Relaxed crystal structures

CaCuAs2O7 (P21/c), relaxed in r2SCAN:
{"group": "P2_1/c", "cell": {"a": 7.224, "b": 8.934, "c": 9.268, "beta": 109.42}, "sites": [["Ca", "4e", 0.2487, 0.0659, 0.4428], ["Cu", "4e", 0.2158, 0.0516, 0.8186], ["As", "4e", 0.0221, 0.6992, 0.4554], ["As", "4e", 0.4193, 0.7389, 0.7353], ["O", "4e", 0.0048, 0.5886, 0.3052], ["O", "4e", 0.0103, 0.6196, 0.915], ["O", "4e", 0.1532, 0.1781, 0.9645], ["O", "4e", 0.249, 0.6406, 0.5827], ["O", "4e", 0.3487, 0.5809, 0.2166], ["O", "4e", 0.3672, 0.2294, 0.7995], ["O", "4e", 0.4259, 0.644, 0.8916]]}

CaCuAs2O7 (P21/c), relaxed in PBEsol:
{"group": "P2_1/c", "cell": {"a": 7.209, "b": 8.915, "c": 9.261, "beta": 109.23}, "sites": [["Ca", "4e", 0.2481, 0.0658, 0.4428], ["Cu", "4e", 0.2156, 0.0521, 0.8172], ["As", "4e", 0.0227, 0.6985, 0.4565], ["As", "4e", 0.4198, 0.739, 0.7369], ["O", "4e", 0.0066, 0.5885, 0.304], ["O", "4e", 0.0106, 0.6183, 0.9176], ["O", "4e", 0.1571, 0.1774, 0.9651], ["O", "4e", 0.2496, 0.6372, 0.585], ["O", "4e", 0.3508, 0.5784, 0.2166], ["O", "4e", 0.3645, 0.2303, 0.7984], ["O", "4e", 0.4267, 0.6439, 0.8947]]}

BaCuAs2O7 (P21/c), relaxed in r2SCAN:
{"group": "P2_1/c", "cell": {"a": 5.821, "b": 8.441, "c": 14.154, "beta": 112.73}, "sites": [["Ba", "4e", -0.0012, 0.1509, 0.2132], ["Cu", "4e", 0.3388, 0.6402, 0.6208], ["As", "4e", 0.336, 0.1821, 0.0064], ["As", "4e", 0.4036, 0.0336, 0.6557], ["O", "4e", 0.1012, 0.1587, 0.8948], ["O", "4e", 0.1609, 0.0585, 0.6874], ["O", "4e", 0.3041, 0.0909, 0.1074], ["O", "4e", 0.3308, 0.1136, 0.5336], ["O", "4e", 0.3365, 0.6249, 0.7621], ["O", "4e", 0.3713, 0.649, 0.488], ["O", "4e", 0.4911, 0.6538, 0.1498]]}

CaCuAs2O7 (P21/c), relaxed in r2SCAN:
{"group": "P2_1/c", "cell": {"a": 5.433, "b": 8.224, "c": 13.56, "beta": 110.32}, "sites": [["Ca", "4e", 0.0151, 0.1894, 0.2247], ["Cu", "4e", 0.318, 0.6353, 0.617], ["As", "4e", 0.3253, 0.1953, 0.0093], ["As", "4e", 0.4104, 0.0195, 0.6619], ["O", "4e", 0.09, 0.1753, 0.8936], ["O", "4e", 0.163, 0.0329, 0.7069], ["O", "4e", 0.2546, 0.1024, 0.1077], ["O", "4e", 0.3055, 0.095, 0.5343], ["O", "4e", 0.3245, 0.6275, 0.7664], ["O", "4e", 0.3589, 0.6538, 0.4776], ["O", "4e", 0.5234, 0.668, 0.156]]}

Ba4Y2Cu6NiO15 (Cmmm), relaxed in r2SCAN:
{"group": "Cmmm", "cell": {"a": 3.847, "b": 50.267, "c": 3.869}, "sites": [["Ni", "2a", 0, 0, 0], ["Cu", "4i", 0, 0.0833, 0], ["Cu", "4i", 0, 0.1481, 0], ["Cu", "4i", 0, 0.23, 0], ["Ba", "4j", 0, 0.4575, 0.5], ["Ba", "4j", 0, 0.312, 0.5], ["Y", "4j", 0, 0.3846, 0.5], ["O", "2d", 0, 0, 0.5], ["O", "4j", 0, 0.0874, 0.5], ["O", "4j", 0, 0.1442, 0.5], ["O", "4i", 0, 0.0353, 0], ["O", "4i", 0, 0.1939, 0], ["O", "4i", 0, 0.4135, 0], ["O", "4i", 0, 0.3567, 0], ["O", "4i", 0, 0.2672, 0]]}
